Relaxed surfaces of SiSb4Se4 (P-3m1)

Miller indices refer to the conventional cell with roughly a = 4.1 Å, c = 17.0 Å. A slab's termination, or an adsorbate's site, needn't be the most stable one. Unless it was free, the lattice is the bulk crystal's, which may come from another functional.

A (0001) slab (4 Sb, 4 Se and 1 Si atoms), relaxed in r2SCAN+rVV10 with the first 4 atoms held:
9
Lattice="4.0425 0 0 -2.0212 3.5009 0 0 0 28.521" pbc="T T F"
Se 0 0 11.55
Sb 2.021 1.167 13.099
Se 0 2.334 14.99
Si 0 0 16.466
Sb 2.021 1.167 7.087
Sb 0 2.334 8.716
Se 2.021 1.167 17.932
Sb 0 2.334 19.849
Se 0 0 21.367

A (10-13) slab (16 Sb, 16 Se and 4 Si atoms), relaxed in r2SCAN+rVV10 with the first 18 atoms held:
36
Lattice="4.0425 0 0 2.0212 20.0034 0 0 0 24.016" pbc="T T F"
Se 2.021 2.345 10.12
Sb 4.042 0.415 10.3
Se 4.042 18.196 10.3
Sb 2.021 7.324 10.449
Si 2.021 16.327 10.518
Sb 4.042 5.327 10.588
Sb 2.021 12.236 10.737
Se 4.042 14.459 10.737
Se 4.042 10.306 10.917
Se 4.042 0.507 13.099
Se 2.021 16.358 13.279
Sb 4.042 18.58 13.279
Sb 4.042 5.486 13.428
Si 4.042 14.489 13.498
Sb 2.021 3.489 13.567
Sb 4.042 10.398 13.716
Se 2.021 12.621 13.716
Se 2.021 8.468 13.896
Sb 4.042 9.372 7.115
Se 4.042 4.225 7.234
Sb 2.021 2.516 7.427
Se 2.021 19.901 7.481
Sb 2.021 7.523 7.588
Si 4.042 18.325 7.778
Sb 4.042 14.173 7.913
Se 2.021 12.157 8.117
Se 2.021 16.163 8.07
Se 4.042 14.654 15.946
Se 4.042 18.659 15.899
Sb 2.021 16.643 16.103
Si 2.021 12.492 16.238
Sb 2.021 3.29 16.428
Se 4.042 10.916 16.535
Sb 2.021 8.297 16.589
Se 4.042 6.588 16.782
Sb 4.042 1.441 16.901

A (10-12) slab (32 Sb, 32 Se and 8 Si atoms), relaxed in r2SCAN+rVV10 with the first 30 atoms held:
72
Lattice="8.0849 0 0 0 18.408 0 0 0 27.2309" pbc="T T F"
Sb 2.021 13.075 11.256
Sb 6.064 13.075 11.256
Se 0 11.199 11.746
Se 4.042 11.199 11.746
Sb 2.021 8.181 11.766
Sb 6.064 8.181 11.766
Se 2.021 3.214 12.247
Se 6.064 3.214 12.247
Sb 0 6.232 12.227
Sb 4.042 6.232 12.227
Sb 0 1.338 12.738
Sb 4.042 1.338 12.738
Se 2.021 17.553 13.097
Se 6.064 17.553 13.097
Si 0 15.745 13.615
Si 4.042 15.745 13.615
Se 2.021 13.936 14.133
Se 6.064 13.936 14.133
Sb 0 11.743 14.493
Sb 4.042 11.743 14.493
Sb 0 6.849 15.004
Sb 4.042 6.849 15.004
Se 2.021 9.867 14.984
Se 6.064 9.867 14.984
Se 0 1.883 15.485
Se 4.042 1.883 15.485
Sb 2.021 4.901 15.465
Sb 6.064 4.901 15.465
Sb 2.021 0.007 15.975
Sb 6.064 0.007 15.975
Si 0 18.278 7.584
Se 1.897 16.778 7.88
Se 6.188 16.778 7.88
Sb 4.042 14.392 8.135
Sb 0 14.683 8.153
Se 2.044 12.693 8.525
Se 6.041 12.693 8.525
Sb 0 9.889 8.597
Sb 4.042 9.934 8.775
Sb 2.026 7.984 8.928
Sb 6.058 7.984 8.928
Se 0 4.674 9.072
Se 4.042 4.677 9.084
Sb 2.017 3.022 9.531
Sb 6.068 3.022 9.531
Se 4.042 0.427 9.961
Se 0 0.5 9.964
Si 2.116 17.247 10.327
Si 5.969 17.247 10.327
Se 4.042 15.259 10.847
Se 0 15.198 10.9
Se 4.042 16.291 16.33
Se 0 16.231 16.384
Si 1.926 14.242 16.904
Si 6.159 14.242 16.904
Se 4.042 12.582 17.267
Se 0 12.655 17.27
Sb 2.026 10.06 17.7
Sb 6.059 10.06 17.7
Se 0 8.404 18.147
Se 4.042 8.408 18.159
Sb 2.016 5.097 18.303
Sb 6.069 5.097 18.303
Sb 0 3.147 18.456
Sb 4.042 3.193 18.634
Se 1.999 0.389 18.706
Se 6.086 0.389 18.706
Sb 4.042 16.807 19.078
Sb 0 17.098 19.096
Se 2.145 14.712 19.351
Se 5.94 14.712 19.351
Si 4.042 13.212 19.647

A (10-12) slab (32 Sb, 32 Se and 8 Si atoms), relaxed in r2SCAN+rVV10 with the first 30 atoms held:
72
Lattice="8.0849 0 0 0 18.408 0 0 0 27.2309" pbc="T T F"
Sb 2.021 13.075 11.256
Sb 6.064 13.075 11.256
Se 0 11.199 11.746
Se 4.042 11.199 11.746
Sb 2.021 8.181 11.766
Sb 6.064 8.181 11.766
Se 2.021 3.214 12.247
Se 6.064 3.214 12.247
Sb 0 6.232 12.227
Sb 4.042 6.232 12.227
Sb 0 1.338 12.738
Sb 4.042 1.338 12.738
Se 2.021 17.553 13.097
Se 6.064 17.553 13.097
Si 0 15.745 13.615
Si 4.042 15.745 13.615
Se 2.021 13.936 14.133
Se 6.064 13.936 14.133
Sb 0 11.743 14.493
Sb 4.042 11.743 14.493
Sb 0 6.849 15.004
Sb 4.042 6.849 15.004
Se 2.021 9.867 14.984
Se 6.064 9.867 14.984
Se 0 1.883 15.485
Se 4.042 1.883 15.485
Sb 2.021 4.901 15.465
Sb 6.064 4.901 15.465
Sb 2.021 0.007 15.975
Sb 6.064 0.007 15.975
Si 0 18.263 7.571
Se 1.878 16.716 7.839
Se 6.207 16.716 7.839
Sb 0 9.639 8.146
Sb 4.042 14.284 8.177
Sb 0 14.68 8.151
Sb 4.042 9.757 8.365
Se 2.038 12.592 8.573
Se 6.047 12.592 8.573
Sb 2.03 7.914 8.923
Sb 6.055 7.914 8.923
Se 0 4.681 9.076
Se 4.042 4.693 9.09
Sb 2.021 3.026 9.53
Sb 6.064 3.026 9.53
Se 4.042 0.426 9.939
Se 0 0.49 9.945
Si 2.112 17.242 10.3
Si 5.973 17.242 10.3
Se 4.042 15.239 10.762
Se 0 15.199 10.935
Se 4.042 16.291 16.296
Se 0 16.251 16.469
Si 1.931 14.248 16.93
Si 6.154 14.248 16.93
Se 4.042 12.592 17.286
Se 0 12.656 17.292
Sb 2.021 10.056 17.701
Sb 6.063 10.056 17.701
Se 0 8.389 18.141
Se 4.042 8.401 18.154
Sb 2.013 5.168 18.308
Sb 6.072 5.168 18.308
Se 2.004 0.489 18.658
Se 6.081 0.489 18.658
Sb 0 3.324 18.866
Sb 4.042 3.442 19.085
Sb 4.042 16.809 19.079
Sb 0 17.206 19.054
Se 2.165 14.774 19.392
Se 5.92 14.774 19.392
Si 4.042 13.227 19.66

A (10-10) slab (32 Sb, 32 Se and 8 Si atoms), relaxed in r2SCAN+rVV10 with the first 30 atoms held:
72
Lattice="8.0849 0 0 0 17.0244 0 0 0 28.2835" pbc="T T F"
Sb 0 3.367 11.808
Sb 4.042 3.367 11.808
Sb 0 9.326 11.808
Sb 4.042 9.326 11.808
Se 0 15.549 11.808
Se 4.042 15.549 11.808
Se 2.021 1.475 12.975
Se 6.064 1.475 12.975
Sb 2.021 7.699 12.975
Sb 6.064 7.699 12.975
Sb 2.021 13.658 12.975
Sb 6.064 13.658 12.975
Si 0 0 14.142
Si 4.042 0 14.142
Se 0 4.915 14.142
Se 4.042 4.915 14.142
Se 0 12.109 14.142
Se 4.042 12.109 14.142
Sb 2.021 3.367 15.309
Sb 6.064 3.367 15.309
Sb 2.021 9.326 15.309
Sb 6.064 9.326 15.309
Se 2.021 15.549 15.309
Se 6.064 15.549 15.309
Se 0 1.475 16.476
Se 4.042 1.475 16.476
Sb 0 7.699 16.476
Sb 4.042 7.699 16.476
Sb 0 13.658 16.476
Sb 4.042 13.658 16.476
Se 0 5.056 7.245
Se 4.042 5.069 7.269
Si 0 0 7.643
Sb 2.014 3.643 8.191
Sb 6.071 3.643 8.191
Sb 2.031 10.315 8.322
Sb 6.054 10.315 8.322
Se 1.909 15.722 8.486
Se 6.176 15.722 8.486
Sb 0 8.46 9.092
Sb 4.042 8.453 9.094
Sb 4.042 13.426 9.389
Sb 0 13.956 9.383
Se 4.042 1.441 9.645
Se 0 1.484 9.607
Se 2.058 12.045 10.495
Se 6.027 12.045 10.495
Si 2.131 0.084 10.609
Si 5.954 0.084 10.609
Se 2.01 4.895 10.574
Se 6.075 4.895 10.574
Se 2.033 12.129 17.71
Se 6.052 12.129 17.71
Si 1.911 16.94 17.674
Si 6.174 16.94 17.674
Se 1.985 4.98 17.789
Se 6.1 4.98 17.789
Se 0 15.583 18.638
Se 4.042 15.54 18.677
Sb 4.042 3.069 18.901
Sb 0 3.599 18.895
Sb 0 8.572 19.19
Sb 4.042 8.564 19.191
Se 2.134 1.303 19.798
Se 5.951 1.303 19.798
Sb 2.011 6.709 19.962
Sb 6.074 6.709 19.962
Sb 2.028 13.381 20.093
Sb 6.057 13.381 20.093
Si 4.042 0 20.641
Se 0 11.955 21.015
Se 4.042 11.968 21.039
